Relaxed crystal structures

SrMgO2 (Pnma), relaxed in r2SCAN:
{"group": "Pnma", "cell": {"a": 5.828, "b": 3.35, "c": 11.313}, "sites": [["Sr", "4c", 0.1723, 0.25, 0.1309], ["Mg", "4c", 0.3152, 0.25, 0.8685], ["O", "4c", 0.0712, 0.25, 0.7435], ["O", "4c", 0.25, 0.25, 0.4585]]}

Sr7EuMg8O16 (Pm), relaxed in r2SCAN:
{"group": "Pm", "cell": {"a": 5.706, "b": 6.825, "c": 10.847, "beta": 90.08}, "sites": [["Eu", "1a", 0.0538, 0, 0.1486], ["Sr", "1b", 0.0518, 0.5, 0.1468], ["Sr", "1a", 0.552, 0, 0.366], ["Sr", "1b", 0.5519, 0.5, 0.3652], ["Sr", "2c", 0.3545, 0.2501, 0.648], ["Sr", "2c", 0.8555, 0.2494, 0.8667], ["Mg", "1a", 0.3648, 0, 0.8982], ["Mg", "1b", 0.3659, 0.5, 0.8983], ["Mg", "1a", 0.8645, 0, 0.6157], ["Mg", "1b", 0.8642, 0.5, 0.6158], ["Mg", "2c", 0.0415, 0.2496, 0.3987], ["Mg", "2c", 0.5423, 0.2489, 0.1148], ["O", "1a", 0.1002, 0, 0.7573], ["O", "1b", 0.1003, 0.5, 0.7574], ["O", "1a", 0.6002, 0, 0.7563], ["O", "1b", 0.6005, 0.5, 0.7565], ["O", "2c", 0.3055, 0.2486, 0.2567], ["O", "2c", 0.8074, 0.2483, 0.256], ["O", "1a", 0.1571, 0, 0.4833], ["O", "1b", 0.1574, 0.5, 0.4825], ["O", "1a", 0.6591, 0, 0.0306], ["O", "1b", 0.6561, 0.5, 0.0312], ["O", "2c", 0.2513, 0.2496, 0.9829], ["O", "2c", 0.75, 0.2503, 0.5304]]}

LiSr7GdMg7O16 (Pm), relaxed in r2SCAN:
{"group": "Pm", "cell": {"a": 5.684, "b": 6.759, "c": 10.871, "beta": 89.24}, "sites": [["Gd", "1a", 0.1057, 0, 0.1407], ["Sr", "1b", 0.0993, 0.5, 0.1396], ["Sr", "1a", 0.6003, 0, 0.3627], ["Sr", "1b", 0.5992, 0.5, 0.3566], ["Sr", "2c", 0.396, 0.2473, 0.6458], ["Sr", "2c", 0.8911, 0.2432, 0.8594], ["Li", "1a", 0.3739, 0, 0.8794], ["Mg", "1b", 0.3999, 0.5, 0.8958], ["Mg", "1a", 0.9023, 0, 0.6081], ["Mg", "1b", 0.9035, 0.5, 0.6112], ["Mg", "2c", 0.0883, 0.2483, 0.3943], ["Mg", "2c", 0.5887, 0.2426, 0.1049], ["O", "1a", 0.1327, 0, 0.7442], ["O", "1b", 0.1392, 0.5, 0.7536], ["O", "1a", 0.6428, 0, 0.7444], ["O", "1b", 0.6393, 0.5, 0.7534], ["O", "2c", 0.3522, 0.2358, 0.2473], ["O", "2c", 0.8652, 0.2384, 0.2474], ["O", "1a", 0.2019, 0, 0.476], ["O", "1b", 0.208, 0.5, 0.4725], ["O", "1a", 0.7534, 0, 0.0353], ["O", "1b", 0.6939, 0.5, 0.0289], ["O", "2c", 0.2818, 0.244, 0.9879], ["O", "2c", 0.792, 0.2541, 0.5193]]}

LiSr5GdMg5O12 (P21/m), relaxed in r2SCAN:
{"group": "P2_1/m", "cell": {"a": 5.673, "b": 10.084, "c": 10.886, "beta": 88.84}, "sites": [["Gd", "2e", 0.1136, 0.25, 0.1391], ["Sr", "4f", 0.1059, 0.5891, 0.1404], ["Sr", "2e", 0.6041, 0.25, 0.3597], ["Sr", "4f", 0.6013, 0.5843, 0.3542], ["Li", "2e", 0.381, 0.25, 0.8792], ["Mg", "4f", 0.4021, 0.5845, 0.8977], ["Mg", "2e", 0.9048, 0.25, 0.6066], ["Mg", "4f", 0.908, 0.5839, 0.6071], ["O", "2e", 0.1366, 0.25, 0.742], ["O", "4f", 0.1292, 0.5905, 0.7547], ["O", "2e", 0.6448, 0.25, 0.7442], ["O", "4f", 0.6432, 0.593, 0.7555], ["O", "2e", 0.2057, 0.25, 0.4757], ["O", "4f", 0.2081, 0.5811, 0.4796], ["O", "2e", 0.7601, 0.25, 0.0333], ["O", "4f", 0.7094, 0.5867, 0.0155]]}

LiSr5GdMg5O12 (P21/m), relaxed in HSEsol:
{"group": "P2_1/m", "cell": {"a": 5.617, "b": 9.981, "c": 10.792, "beta": 88.82}, "sites": [["Gd", "2e", 0.1144, 0.25, 0.1384], ["Sr", "4f", 0.1058, 0.5893, 0.1405], ["Sr", "2e", 0.604, 0.25, 0.3596], ["Sr", "4f", 0.601, 0.5844, 0.3544], ["Li", "2e", 0.3815, 0.25, 0.8791], ["Mg", "4f", 0.4012, 0.5842, 0.8975], ["Mg", "2e", 0.9052, 0.25, 0.6064], ["Mg", "4f", 0.908, 0.5838, 0.6073], ["O", "2e", 0.1373, 0.25, 0.7423], ["O", "4f", 0.13, 0.5903, 0.7552], ["O", "2e", 0.645, 0.25, 0.7443], ["O", "4f", 0.6438, 0.5929, 0.7552], ["O", "2e", 0.2071, 0.25, 0.4764], ["O", "4f", 0.2094, 0.5812, 0.4804], ["O", "2e", 0.7609, 0.25, 0.0325], ["O", "4f", 0.7108, 0.5871, 0.0147]]}

Sr5GdMg6O12 (P21/m), relaxed in r2SCAN:
{"group": "P2_1/m", "cell": {"a": 5.696, "b": 10.202, "c": 10.866, "beta": 89.27}, "sites": [["Gd", "2e", 0.0817, 0.25, 0.156], ["Sr", "4f", 0.0961, 0.5851, 0.1368], ["Sr", "2e", 0.5981, 0.25, 0.3605], ["Sr", "4f", 0.5936, 0.5833, 0.3564], ["Mg", "2e", 0.4033, 0.25, 0.8945], ["Mg", "4f", 0.4175, 0.5836, 0.8932], ["Mg", "2e", 0.9168, 0.25, 0.612], ["Mg", "4f", 0.9137, 0.5914, 0.6055], ["O", "2e", 0.1484, 0.25, 0.756], ["O", "4f", 0.1533, 0.5812, 0.7593], ["O", "2e", 0.6479, 0.25, 0.7542], ["O", "4f", 0.6577, 0.5905, 0.7522], ["O", "2e", 0.2277, 0.25, 0.4939], ["O", "4f", 0.2003, 0.5832, 0.4755], ["O", "2e", 0.7151, 0.25, 0.0302], ["O", "4f", 0.7019, 0.5842, 0.0177]]}

NaSr5GdMg5O12 (P21/m), relaxed in r2SCAN:
{"group": "P2_1/m", "cell": {"a": 5.699, "b": 10.117, "c": 11.026, "beta": 90}, "sites": [["Gd", "2e", 0.103, 0.25, 0.1444], ["Sr", "4f", 0.0932, 0.5888, 0.1429], ["Sr", "2e", 0.5997, 0.25, 0.3593], ["Sr", "4f", 0.5945, 0.5847, 0.3574], ["Na", "2e", 0.4152, 0.25, 0.8893], ["Mg", "4f", 0.4061, 0.584, 0.8977], ["Mg", "2e", 0.9109, 0.25, 0.6022], ["Mg", "4f", 0.912, 0.5829, 0.6065], ["O", "2e", 0.1454, 0.25, 0.7351], ["O", "4f", 0.1348, 0.5918, 0.7548], ["O", "2e", 0.663, 0.25, 0.733], ["O", "4f", 0.6472, 0.5923, 0.7545], ["O", "2e", 0.2035, 0.25, 0.4722], ["O", "4f", 0.2073, 0.5798, 0.4829], ["O", "2e", 0.7501, 0.25, 0.0304], ["O", "4f", 0.7207, 0.576, 0.0068]]}

BaSr6GdMg8O16 (Pm), relaxed in r2SCAN:
{"group": "Pm", "cell": {"a": 5.844, "b": 6.702, "c": 11.386, "beta": 90.47}, "sites": [["Gd", "1a", 0.1528, 0, 0.1272], ["Ba", "1b", 0.1666, 0.5, 0.1279], ["Sr", "1a", 0.6656, 0, 0.3719], ["Sr", "1b", 0.6688, 0.5, 0.3713], ["Sr", "2c", 0.3218, 0.2508, 0.6302], ["Sr", "2c", 0.8256, 0.2495, 0.8685], ["Mg", "1a", 0.3093, 0, 0.8631], ["Mg", "1b", 0.316, 0.5, 0.8695], ["Mg", "1a", 0.8089, 0, 0.631], ["Mg", "1b", 0.8081, 0.5, 0.634], ["Mg", "2c", 0.1802, 0.244, 0.3679], ["Mg", "2c", 0.6774, 0.246, 0.1332], ["O", "1a", 0.0659, 0, 0.7408], ["O", "1b", 0.0676, 0.5, 0.7449], ["O", "1a", 0.5689, 0, 0.7562], ["O", "1b", 0.5678, 0.5, 0.7577], ["O", "2c", 0.4208, 0.2286, 0.2428], ["O", "2c", 0.9169, 0.2388, 0.2604], ["O", "1a", 0.2441, 0, 0.4633], ["O", "1b", 0.2495, 0.5, 0.4532], ["O", "1a", 0.7783, 0, 0.0448], ["O", "1b", 0.7204, 0.5, 0.0428], ["O", "2c", 0.2494, 0.2404, 0.9543], ["O", "2c", 0.7432, 0.2523, 0.5434]]}

Sr5GdMg6O11N (P-1), relaxed in r2SCAN:
{"group": "P-1", "cell": {"a": 5.706, "b": 10.175, "c": 10.904, "alpha": 89.69, "beta": 89.91, "gamma": 90.12}, "sites": [["Gd", "2i", 0.083, 0.2592, 0.1506], ["Sr", "2i", 0.0988, 0.5861, 0.1415], ["Sr", "2i", 0.0986, 0.9188, 0.1392], ["Sr", "2i", 0.5974, 0.2516, 0.3621], ["Sr", "2i", 0.6014, 0.5803, 0.3568], ["Sr", "2i", 0.5983, 0.9181, 0.3579], ["Mg", "2i", 0.4064, 0.2479, 0.8898], ["Mg", "2i", 0.4054, 0.5862, 0.8921], ["Mg", "2i", 0.4143, 0.913, 0.8936], ["Mg", "2i", 0.9104, 0.2499, 0.6098], ["Mg", "2i", 0.914, 0.584, 0.607], ["Mg", "2i", 0.9128, 0.914, 0.6062], ["O", "2i", 0.1461, 0.2466, 0.751], ["N", "2i", 0.1376, 0.5944, 0.7574], ["O", "2i", 0.1422, 0.9105, 0.7528], ["O", "2i", 0.6438, 0.247, 0.7499], ["O", "2i", 0.6488, 0.5914, 0.7539], ["O", "2i", 0.6537, 0.9066, 0.7533], ["O", "2i", 0.2026, 0.2495, 0.4811], ["O", "2i", 0.2074, 0.5825, 0.4729], ["O", "2i", 0.205, 0.9187, 0.4755], ["O", "2i", 0.7283, 0.2463, 0.021], ["O", "2i", 0.7019, 0.5917, 0.0172], ["O", "2i", 0.7, 0.9173, 0.0242]]}

Sr5GdCuMg5O12 (P21/m), relaxed in r2SCAN:
{"group": "P2_1/m", "cell": {"a": 5.686, "b": 10.067, "c": 10.959, "beta": 88.26}, "sites": [["Gd", "2e", 0.1168, 0.25, 0.1377], ["Sr", "4f", 0.1081, 0.5903, 0.1413], ["Sr", "2e", 0.604, 0.25, 0.3582], ["Sr", "4f", 0.6032, 0.5838, 0.3556], ["Cu", "2e", 0.3864, 0.25, 0.8818], ["Mg", "4f", 0.3977, 0.5832, 0.8954], ["Mg", "2e", 0.9031, 0.25, 0.6017], ["Mg", "4f", 0.9066, 0.5832, 0.6083], ["O", "2e", 0.1285, 0.25, 0.7347], ["O", "4f", 0.1276, 0.5889, 0.7547], ["O", "2e", 0.6426, 0.25, 0.7422], ["O", "4f", 0.6411, 0.592, 0.755], ["O", "2e", 0.2043, 0.25, 0.4732], ["O", "4f", 0.2097, 0.5809, 0.4811], ["O", "2e", 0.7644, 0.25, 0.0369], ["O", "4f", 0.7145, 0.5832, 0.0106]]}

Sr7EuMg8O16 (Pm), relaxed in r2SCAN0:
{"group": "Pm", "cell": {"a": 5.677, "b": 6.797, "c": 10.779, "beta": 90.05}, "sites": [["Eu", "1a", 0.0543, 0, 0.148], ["Sr", "1b", 0.0526, 0.5, 0.1473], ["Sr", "1a", 0.5528, 0, 0.366], ["Sr", "1b", 0.5527, 0.5, 0.3658], ["Sr", "2c", 0.3539, 0.25, 0.648], ["Sr", "2c", 0.8545, 0.2498, 0.8665], ["Mg", "1a", 0.3649, 0, 0.8984], ["Mg", "1b", 0.3655, 0.5, 0.8981], ["Mg", "1a", 0.8646, 0, 0.6157], ["Mg", "1b", 0.8645, 0.5, 0.6157], ["Mg", "2c", 0.0416, 0.2499, 0.3987], ["Mg", "2c", 0.542, 0.2497, 0.1151], ["O", "1a", 0.0995, 0, 0.7574], ["O", "1b", 0.0995, 0.5, 0.7574], ["O", "1a", 0.5996, 0, 0.7564], ["O", "1b", 0.5998, 0.5, 0.7564], ["O", "2c", 0.3069, 0.2498, 0.2573], ["O", "2c", 0.8074, 0.2496, 0.2564], ["O", "1a", 0.1564, 0, 0.4828], ["O", "1b", 0.1564, 0.5, 0.4825], ["O", "1a", 0.6562, 0, 0.0312], ["O", "1b", 0.6566, 0.5, 0.0314], ["O", "2c", 0.2518, 0.2504, 0.9822], ["O", "2c", 0.7505, 0.2501, 0.5311]]}

LiSr5GdMg5O12 (P-1), relaxed in r2SCAN:
{"group": "P-1", "cell": {"a": 5.687, "b": 10.102, "c": 10.833, "alpha": 90.1, "beta": 88.95, "gamma": 89.83}, "sites": [["Sr", "2i", 0.1028, 0.2515, 0.1398], ["Gd", "2i", 0.1148, 0.5759, 0.1382], ["Sr", "2i", 0.1045, 0.9154, 0.1392], ["Sr", "2i", 0.6002, 0.2551, 0.3532], ["Sr", "2i", 0.6044, 0.5813, 0.3573], ["Sr", "2i", 0.6, 0.9145, 0.3561], ["Mg", "2i", 0.4019, 0.2598, 0.8981], ["Li", "2i", 0.371, 0.5796, 0.883], ["Mg", "2i", 0.4091, 0.9137, 0.8934], ["Mg", "2i", 0.9078, 0.2533, 0.6077], ["Mg", "2i", 0.9044, 0.5813, 0.6065], ["Mg", "2i", 0.9092, 0.9161, 0.6084], ["O", "2i", 0.1308, 0.2596, 0.755], ["O", "2i", 0.1232, 0.5738, 0.7489], ["O", "2i", 0.1451, 0.9161, 0.7503], ["O", "2i", 0.6436, 0.2605, 0.7552], ["O", "2i", 0.6471, 0.5742, 0.7519], ["O", "2i", 0.6439, 0.9171, 0.7499], ["O", "2i", 0.208, 0.2502, 0.4783], ["O", "2i", 0.2073, 0.5841, 0.4807], ["O", "2i", 0.2054, 0.9152, 0.4751], ["O", "2i", 0.7054, 0.2548, 0.0177], ["O", "2i", 0.771, 0.5802, 0.0236], ["O", "2i", 0.7037, 0.9153, 0.025]]}

LiSr5GdMg5O12 (P21), relaxed in r2SCAN:
{"group": "P2_1", "cell": {"a": 5.665, "b": 10.146, "c": 10.863, "beta": 89.31}, "sites": [["Gd", "2a", 0.0993, 0.2519, 0.146], ["Sr", "2a", 0.1012, 0.582, 0.1376], ["Sr", "2a", 0.109, 0.9164, 0.1343], ["Sr", "2a", 0.5995, 0.2516, 0.3604], ["Sr", "2a", 0.5986, 0.5783, 0.3516], ["Sr", "2a", 0.6024, 0.9179, 0.3567], ["Mg", "2a", 0.399, 0.2544, 0.8913], ["Mg", "2a", 0.4092, 0.5886, 0.8959], ["Li", "2a", 0.4071, 0.9059, 0.8883], ["Mg", "2a", 0.9087, 0.2491, 0.611], ["Mg", "2a", 0.9073, 0.5847, 0.6054], ["Mg", "2a", 0.9088, 0.9142, 0.6055], ["O", "2a", 0.1425, 0.2503, 0.7513], ["O", "2a", 0.1322, 0.5936, 0.7521], ["O", "2a", 0.1341, 0.9086, 0.7485], ["O", "2a", 0.6409, 0.2497, 0.752], ["O", "2a", 0.6461, 0.5915, 0.7508], ["O", "2a", 0.6569, 0.9038, 0.7501], ["O", "2a", 0.2053, 0.249, 0.4827], ["O", "2a", 0.207, 0.5818, 0.4765], ["O", "2a", 0.2073, 0.9167, 0.4747], ["O", "2a", 0.7449, 0.2474, 0.0255], ["O", "2a", 0.7195, 0.6056, 0.0072], ["O", "2a", 0.7147, 0.9181, 0.0251]]}
